Relaxed surfaces of ScTc2SiC (Cmcm)

Miller indices refer to the conventional cell with roughly a = 3.2 Å, b = 11.9 Å, c = 7.3 Å. A slab's termination, or an adsorbate's site, needn't be the most stable one. Unless it was free, the lattice is the bulk crystal's, which may come from another functional.

A (100) slab (14 C, 14 Sc, 14 Si and 28 Tc atoms), relaxed in r2SCAN:
70
Lattice="7.3453 0 0 0 11.8816 0 0 0 24.5128" pbc="T T F"
Si 5.509 2.931 7.411
Si 1.836 8.95 7.411
C 0 0 7.539
C 3.673 0 7.539
Tc 0.401 1.82 7.581
Tc 3.272 1.82 7.581
Tc 4.073 10.062 7.581
Tc 6.945 10.062 7.581
Sc 1.836 5.549 7.717
Sc 5.509 6.333 7.717
Sc 5.509 0.413 8.985
C 0 5.941 8.99
C 3.673 5.941 8.99
Sc 1.836 11.469 8.985
Si 1.836 3.081 9.059
Tc 4.073 4.062 9.06
Tc 6.945 4.062 9.06
Tc 0.401 7.819 9.06
Tc 3.272 7.819 9.06
Si 5.509 8.801 9.059
Tc 0.369 1.849 10.586
Tc 3.304 1.849 10.586
Tc 4.041 10.032 10.586
Tc 6.977 10.032 10.586
C 0 0 10.651
C 3.673 0 10.651
Si 5.509 2.915 10.685
Sc 1.836 5.574 10.707
Sc 5.509 6.308 10.707
Si 1.836 8.967 10.685
Sc 5.509 0.382 12.256
Si 1.836 2.928 12.256
Tc 4.005 4.065 12.256
Tc 7.013 4.065 12.256
C 0 5.941 12.256
C 3.673 5.941 12.256
Tc 0.332 7.816 12.256
Tc 3.34 7.816 12.256
Si 5.509 8.953 12.256
Sc 1.836 11.499 12.256
Si 5.509 2.915 13.828
Sc 1.836 5.574 13.806
Sc 5.509 6.308 13.806
Si 1.836 8.967 13.828
C 0 0 13.862
C 3.673 0 13.862
Tc 0.369 1.849 13.927
Tc 3.304 1.849 13.927
Tc 4.041 10.032 13.927
Tc 6.977 10.032 13.927
Sc 5.509 0.413 15.527
Si 1.836 3.081 15.454
Tc 4.073 4.062 15.453
Tc 6.945 4.062 15.453
C 0 5.941 15.523
C 3.673 5.941 15.523
Tc 0.401 7.819 15.453
Tc 3.272 7.819 15.453
Si 5.509 8.801 15.454
Sc 1.836 11.469 15.527
Sc 1.836 5.549 16.796
Sc 5.509 6.333 16.796
Tc 0.401 1.82 16.932
Tc 3.272 1.82 16.932
Tc 4.073 10.062 16.932
Tc 6.945 10.062 16.932
C 0 0 16.974
C 3.673 0 16.974
Si 5.509 2.931 17.102
Si 1.836 8.95 17.102

A (110) slab (8 C, 8 Sc, 8 Si and 16 Tc atoms), relaxed in r2SCAN:
40
Lattice="6.1531 0 0 0 7.3453 0 0 0 27.066" pbc="T T F"
Sc 0.007 1.836 7.726
Si 2.621 5.509 8.112
Tc 3.545 0.428 8.564
Tc 3.545 3.245 8.564
C 5.347 0.023 8.861
C 5.347 3.649 8.861
Tc 0.996 4.103 9.39
Tc 0.996 6.915 9.39
Si 1.899 1.836 9.638
Sc 4.644 5.509 10.221
Sc 5.335 1.836 10.624
Si 1.79 5.509 11.22
Tc 2.817 0.363 11.365
Tc 2.817 3.31 11.365
C 4.576 3.677 11.982
C 4.576 7.341 11.982
Tc 0.24 4.035 12.406
Tc 0.24 6.983 12.406
Si 1.347 1.836 12.728
Sc 3.719 5.509 13.394
Sc 4.415 1.836 13.672
Si 0.635 5.509 14.338
Tc 1.742 0.363 14.66
Tc 1.742 3.31 14.66
C 3.558 0.004 15.084
C 3.558 3.669 15.084
Tc 5.318 4.035 15.701
Tc 5.318 6.982 15.701
Si 0.192 1.836 15.846
Sc 2.8 5.509 16.442
Sc 3.491 1.836 16.845
Si 0.083 5.509 17.428
Tc 0.986 0.43 17.676
Tc 0.986 3.242 17.676
C 2.787 3.696 18.205
C 2.787 7.322 18.205
Tc 4.589 4.1 18.502
Tc 4.589 6.918 18.502
Si 5.514 1.836 18.954
Sc 1.974 5.509 19.34

A (112) slab (10 C, 10 Sc, 10 Si and 20 Tc atoms), relaxed in r2SCAN:
50
Lattice="6.1531 0 0 1.6687 9.6041 0 0 0 25.5701" pbc="T T F"
Si 3.025 0.921 7.387
Tc 4.342 2.888 7.675
C 6.185 2.929 8.033
C 6.924 7.729 7.962
Tc 5.045 8.255 7.962
Sc 6.288 5.386 8.121
Sc 6.104 0.531 8.187
Tc 2.583 7.167 8.269
Si 3.18 4.864 8.357
Tc 1.817 2.804 8.7
Tc 3.544 0.897 9.801
Si 3.675 8.542 9.897
Sc 5.335 3.298 10.333
Tc 4.315 6.193 10.255
C 5.313 0.844 10.447
C 6.139 5.642 10.418
Sc 6.849 7.996 10.42
Tc 1.806 5.048 10.495
Tc 0.955 0.782 11.044
Si 2.438 2.723 11.03
Si 2.845 6.527 12.178
Tc 4.36 8.449 12.218
Tc 3.53 4.215 12.61
Sc 4.509 1.289 12.728
C 5.319 3.625 12.785
Sc 6.129 5.961 12.842
C 6.153 8.427 12.785
Tc 0.954 3.034 12.96
Si 1.639 0.722 13.393
Tc 1.793 8.404 13.352
Si 2.046 4.526 14.54
Tc 3.529 6.467 14.526
Tc 2.678 2.201 15.075
C 5.324 6.405 15.123
Sc 5.457 8.857 15.15
C 4.498 1.607 15.152
Sc 5.303 3.951 15.237
Tc 6.322 1.056 15.315
Si 2.478 8.311 15.673
Tc 7.093 6.352 15.769
Tc 2.667 4.445 16.87
Si 1.304 2.385 17.213
Tc 1.901 0.082 17.301
Sc 4.35 1.863 17.449
Sc 4.533 6.718 17.383
C 4.453 4.32 17.537
Tc 7.261 8.598 17.608
C 5.383 9.125 17.608
Tc 6.296 4.361 17.895
Si 1.459 6.328 18.184

A (102) slab (18 C, 18 Sc, 18 Si and 36 Tc atoms), relaxed in r2SCAN:
90
Lattice="9.748 0 0 0 11.8816 0 0 0 25.034" pbc="T T F"
Si 8.21 3.179 7.427
Si 3.336 8.703 7.427
C 5.716 0.167 7.667
C 0.842 11.715 7.667
Tc 0.387 1.695 7.813
Tc 5.261 10.187 7.813
Sc 3.354 0.549 7.922
Sc 8.228 11.332 7.922
Tc 6.178 2.015 8.033
Tc 1.304 9.867 8.033
Si 2.163 3.095 8.641
Si 7.037 8.787 8.641
Tc 4.436 3.873 8.78
C 4.724 5.741 8.815
C 9.598 6.141 8.815
Tc 9.31 8.009 8.78
Sc 7.194 5.547 8.874
Sc 2.32 6.334 8.874
Tc 9.743 4.222 9.067
Tc 4.869 7.66 9.067
Tc 8.322 1.844 9.573
Tc 3.448 10.037 9.573
Sc 1.093 0.152 10.138
Sc 5.967 11.73 10.138
C 8.381 0.018 10.176
C 3.507 11.863 10.176
Si 6.002 2.835 10.268
Si 1.128 9.046 10.268
Tc 3.719 1.873 10.491
Tc 8.593 10.008 10.491
Tc 2.267 4.164 10.884
Tc 7.141 7.718 10.884
Si 0.103 3.045 11.206
Si 4.977 8.837 11.206
Sc 4.932 5.59 11.309
C 7.347 5.844 11.255
C 2.473 6.038 11.255
Sc 0.059 6.291 11.309
Tc 7.639 3.983 11.501
Tc 2.765 7.898 11.501
C 1.322 0 12.517
C 6.196 0 12.517
Sc 8.633 0.663 12.517
Tc 5.765 1.857 12.484
Si 3.759 3.252 12.517
Si 8.633 8.63 12.517
Tc 0.891 10.025 12.484
Sc 3.759 11.219 12.517
Tc 1.752 1.857 12.55
Tc 6.626 10.025 12.55
Tc 9.626 3.983 13.533
Tc 4.752 7.898 13.533
Sc 2.585 5.59 13.725
Sc 7.459 6.291 13.725
Si 7.414 3.045 13.828
C 0.17 5.844 13.779
C 5.044 6.038 13.779
Si 2.54 8.837 13.828
Tc 5.25 4.164 14.15
Tc 0.376 7.718 14.15
Tc 3.798 1.873 14.543
Tc 8.672 10.008 14.543
Si 1.515 2.835 14.766
Si 6.389 9.046 14.766
C 8.884 0.018 14.858
Sc 6.424 0.152 14.896
Sc 1.55 11.73 14.896
C 4.01 11.863 14.858
Tc 8.944 1.844 15.461
Tc 4.07 10.037 15.461
Tc 7.523 4.222 15.967
Tc 2.649 7.66 15.967
Sc 0.323 5.547 16.16
C 2.793 5.741 16.219
C 7.667 6.141 16.219
Sc 5.197 6.334 16.16
Tc 3.081 3.873 16.254
Tc 7.955 8.009 16.254
Si 5.354 3.095 16.393
Si 0.48 8.787 16.393
Tc 1.339 2.015 17.001
Tc 6.213 9.867 17.001
Sc 4.164 0.549 17.112
Sc 9.038 11.332 17.112
Tc 7.13 1.695 17.221
Tc 2.256 10.187 17.221
C 1.801 0.167 17.367
C 6.675 11.715 17.367
Si 9.056 3.179 17.607
Si 4.182 8.703 17.607

A (111) slab (8 C, 8 Sc, 8 Si and 16 Tc atoms), relaxed in r2SCAN with the first 16 atoms held:
40
Lattice="6.1531 0 0 0.8343 7.9702 0 0 0 25.993" pbc="T T F"
Tc 0.957 5.047 10.911
Sc 4.514 3.316 11.222
Tc 2.693 0.837 11.446
C 4.484 0.983 12.032
Si 1.631 2.974 12.035
Si 2.019 6.962 12.028
Tc 0.123 1.129 12.617
Sc 5.289 6.62 12.841
Tc 2.693 4.889 13.152
C 4.484 4.368 13.457
Tc 6.276 3.846 13.762
Sc 3.68 2.115 14.074
Tc 2.693 7.606 14.297
Si 0.797 1.773 14.886
Si 1.185 5.761 14.879
C 4.484 7.752 14.883
C 6.04 6.658 7.759
Tc 4.275 7.409 7.82
Tc 1.713 6.286 8.118
Sc 5.311 4.585 8.521
Tc 3.433 1.83 8.768
Si 2.324 4.116 8.939
C 5.226 2.242 9.185
Si 1.663 0.204 9.285
Tc 0.859 2.358 9.847
Sc 6.007 7.834 9.911
Tc 3.508 6.086 10.232
C 5.295 5.564 10.64
Tc 6.261 7.87 15.496
Sc 4.478 5.431 15.644
Tc 1.89 3.712 15.999
C 3.649 3.043 16.393
Tc 5.502 2.637 16.661
Sc 2.773 0.752 16.864
Tc 1.826 6.362 17.119
Si 5.824 0.591 17.822
C 3.629 6.522 17.757
Si 6.55 4.44 17.865
Tc 5.47 6.551 18.122
Sc 3.622 4.302 18.291

A (132) slab (12 C, 12 Sc, 12 Si and 24 Tc atoms), relaxed in r2SCAN:
60
Lattice="7.6417 0 0 -3.6108 8.8755 0 0 0 27.5463" pbc="T T F"
Tc 3.784 8.031 7.957
Si -0.597 1.472 8.207
Tc 2.234 4.344 8.238
Sc 2.457 1.356 8.585
C 3.772 3.362 8.588
C -2.145 7.833 8.637
Sc 5.057 5.434 9
Si 0.229 5.402 9.154
Tc 5.165 2.368 9.428
Tc 2.355 6.632 9.426
Tc 0.414 3.043 9.695
Si 5.003 0.036 9.79
Tc -0.616 7.482 9.769
Sc -3.265 8.769 10.574
C 1.674 1.971 10.659
C 3.662 6.33 10.743
Sc 2.99 4.027 10.925
Si 6.087 3.665 11.179
Tc 3.173 0.992 11.346
Tc 0.12 5.342 11.617
Tc 5.11 5.964 11.911
Tc 5.72 1.375 11.998
Si -0.721 7.588 12.196
Sc 2.292 7.286 12.534
C 1.571 4.948 12.733
C 7.22 0.48 12.764
Sc 0.896 2.542 12.88
Si 3.897 2.426 13.215
Tc 5.808 3.872 13.605
Tc -2.625 8.338 13.583
Tc 3.009 4.577 13.941
Tc 3.801 0.111 13.964
Si 4.92 6.022 14.332
Sc 0.28 5.907 14.666
C -0.396 3.5 14.813
C 1.597 7.968 14.782
Sc 6.525 1.162 15.013
Si 1.897 0.861 15.351
Tc 3.097 7.073 15.548
Tc 3.707 2.484 15.635
Tc 1.056 3.107 15.929
Tc -1.997 7.457 16.201
Si 2.73 4.783 16.368
Sc 5.828 4.421 16.621
C 5.155 2.118 16.803
C -0.499 6.477 16.887
Sc 0.83 8.555 16.973
Tc 1.791 0.966 17.777
Si 3.814 8.412 17.756
Tc 0.762 5.406 17.851
Tc 6.462 1.816 18.12
Tc 3.652 6.08 18.118
Si 0.947 3.047 18.392
Sc 3.76 3.014 18.547
C 3.321 0.615 18.909
C 5.045 5.086 18.958
Sc -1.282 7.092 18.962
Tc -1.058 4.104 19.308
Si 1.772 6.976 19.34
Tc 5.033 0.417 19.59

A (001) slab (8 C, 8 Sc, 8 Si and 16 Tc atoms), relaxed in r2SCAN:
40
Lattice="6.1531 0 0 -1.6687 6.1875 0 0 0 29.5906" pbc="T T F"
Si 3.178 0.889 7.641
Sc -0.07 1.604 7.945
Tc 3.399 2.874 8.926
Tc 2.715 5.468 8.988
C 5.222 3.147 9.324
C 4.457 6.077 9.361
Tc 1.823 0.377 9.634
Tc 0.901 3.664 9.755
Si 2.444 2.293 11.033
Sc 5.337 1.447 11.135
Sc 4.556 4.544 11.197
Si 1.66 5.447 11.176
Tc 1.77 0.526 12.586
Tc 0.943 3.525 12.572
C -0.003 0.015 12.979
C 5.307 3.069 12.985
Tc 3.495 2.578 13.286
Tc 2.683 5.718 13.326
Si 2.87 0.772 14.813
Sc -0.026 1.649 14.822
Si 2.036 3.865 14.778
Sc -0.861 4.743 14.768
Tc 3.518 2.624 16.265
Tc 2.66 5.672 16.305
C -0.838 3.109 16.611
C 4.473 6.162 16.605
Tc 1.778 0.431 17.018
Tc 0.935 3.62 17.005
Sc 5.391 1.45 18.394
Si 2.495 2.354 18.415
Sc 4.502 4.541 18.456
Si 1.61 5.387 18.558
Tc 1.735 0.57 19.836
Tc 0.989 3.471 19.956
C 5.291 2.983 20.229
C 6.057 0.054 20.266
Tc 3.55 2.374 20.602
Tc 2.564 5.968 20.665
Sc -0.905 4.698 21.646
Si 2.344 3.983 21.95

A (131) slab (20 C, 20 Sc, 20 Si and 40 Tc atoms), relaxed in r2SCAN:
100
Lattice="8.0138 0 0 -3.8437 14.7921 0 0 0 26.6956" pbc="T T F"
C 3.417 0.81 7.675
Si -0.072 5.696 8.036
Tc -0.671 3.279 8.101
Tc -2.66 10.627 8.065
Si -1.931 12.98 8.332
Sc 1.265 0.918 8.441
Si 3.911 5.151 8.527
Si 1.931 12.486 8.454
Sc -0.849 8.195 8.583
Tc 0.108 14.22 8.62
C 6.887 1.506 8.666
C 4.919 8.912 8.711
Tc -0.22 11.279 8.7
Tc 1.636 4.01 8.785
Tc 2.003 6.632 8.928
Sc 4.54 2.299 9.012
Sc 2.638 9.666 9.133
Tc 4.079 12.264 9.597
Tc 2.629 14.669 9.591
Tc 6.043 4.834 9.656
Tc 4.471 7.291 9.674
C 0.293 9.87 9.815
C 2.162 2.577 9.894
Sc -0.208 2.551 10.718
Tc 0.507 5.593 10.699
Sc -2.103 10.021 10.713
Tc -1.346 13.058 10.76
C 5.508 3.504 10.908
C 3.61 10.957 10.883
Si -3.419 14.36 11.022
Si 0.617 14.582 11.011
Tc 2.418 1.107 11.103
Si -1.56 6.925 11.081
Tc 0.437 8.431 11.096
Si 2.498 7.242 11.168
Sc 3.231 4.312 11.314
Sc 1.284 11.699 11.265
Tc 5.078 2.001 11.992
Tc 3.205 9.469 11.999
C 0.833 4.332 12.091
C -1.057 11.736 12.098
Tc 4.434 6.909 12.542
Tc 2.551 14.338 12.463
Sc 6.523 4.55 12.946
Sc 4.648 12.007 12.902
Si 7.116 1.712 13.326
Tc 1.249 2.927 13.33
Si 5.175 9.12 13.345
Tc -0.659 10.317 13.309
C 2.248 12.672 13.315
Tc 1 0.174 13.366
Si 3.146 1.388 13.37
C 4.171 5.22 13.38
Tc -0.936 7.575 13.387
Si 1.243 8.772 13.35
Sc -0.105 13.342 13.75
Sc 1.771 5.886 13.794
Tc 3.868 3.555 14.233
Tc 1.984 10.984 14.154
C -0.538 6.156 14.597
C -2.428 13.561 14.604
Tc 5.184 1.1 14.704
Tc 3.214 8.424 14.697
Sc 5.135 6.193 15.431
Sc 3.187 13.581 15.382
Si 3.92 10.65 15.528
Tc -0.17 1.993 15.593
Tc -2.032 9.462 15.6
Si -0.035 10.968 15.615
Si 5.801 3.311 15.685
Si 1.823 3.533 15.674
C 2.808 6.936 15.812
C 0.911 14.389 15.787
Tc -0.249 4.834 15.936
Sc 2.456 0.549 15.978
Sc 0.508 7.872 15.982
Tc -2.102 12.3 15.996
C 0.086 0.523 16.802
C -1.888 8.022 16.88
Tc 1.948 10.602 17.021
Tc 0.375 13.059 17.039
Tc 3.79 3.224 17.104
Tc 2.34 5.629 17.099
Sc 3.781 8.227 17.563
Sc 5.722 0.802 17.684
Tc 4.415 11.261 17.768
Tc -3.232 13.883 17.91
C 3.375 1.594 18.03
Tc -1.376 6.614 17.995
C 1.499 8.981 17.984
Tc 6.311 3.673 18.075
Sc -0.747 9.697 18.112
Si 4.487 5.406 18.241
Si 2.508 12.741 18.168
Sc 0.983 2.183 18.254
Si 0.336 4.913 18.363
Tc 1.064 7.266 18.63
Tc -0.924 14.614 18.595
Si -1.524 12.197 18.659
C 6.845 2.291 19.021

A (130) slab (10 C, 10 Sc, 10 Si and 20 Tc atoms), relaxed in r2SCAN:
50
Lattice="7.3453 0 0 0 7.6417 0 0 0 27.1987" pbc="T T F"
Si 1.836 1.842 7.365
Tc 0.648 7.3 7.835
Tc 3.024 7.3 7.835
Sc 1.836 4.44 8.012
C 0.008 5.744 8.742
C 3.665 5.744 8.742
Si 5.509 2.483 9.093
Tc 0.386 1.578 9.519
Tc 3.287 1.578 9.519
Sc 5.509 7.012 9.677
Tc 4.081 4.304 9.953
Tc 6.936 4.304 9.953
Sc 1.836 6.525 10.258
Si 1.836 3.418 10.587
C 0.002 0.447 10.978
C 3.671 0.447 10.978
Si 5.509 4.82 11.896
Sc 5.509 1.86 11.953
Tc 4.021 6.751 12.294
Tc 6.997 6.751 12.294
Sc 1.836 1.264 12.422
Tc 0.423 4.009 12.594
Tc 3.25 4.009 12.594
Si 1.836 6.01 12.984
C 0 2.435 13.599
C 3.673 2.435 13.599
Si 5.509 6.502 14.215
Tc 4.095 0.861 14.604
Tc 6.922 0.861 14.604
Sc 5.509 3.607 14.776
Tc 0.348 5.761 14.905
Tc 3.325 5.761 14.905
Sc 1.836 3.01 15.246
Si 1.836 0.051 15.302
C 3.674 4.424 16.221
C 7.344 4.424 16.221
Si 5.509 1.453 16.612
Sc 5.509 5.988 16.941
Tc 0.409 0.567 17.245
Tc 3.264 0.567 17.245
Sc 1.836 5.5 17.522
Tc 4.058 3.293 17.679
Tc 6.96 3.293 17.679
Si 1.836 2.387 18.106
C 3.68 6.768 18.457
C 7.338 6.768 18.457
Sc 5.509 0.43 19.187
Tc 4.321 5.213 19.364
Tc 6.697 5.213 19.364
Si 5.509 3.029 19.834
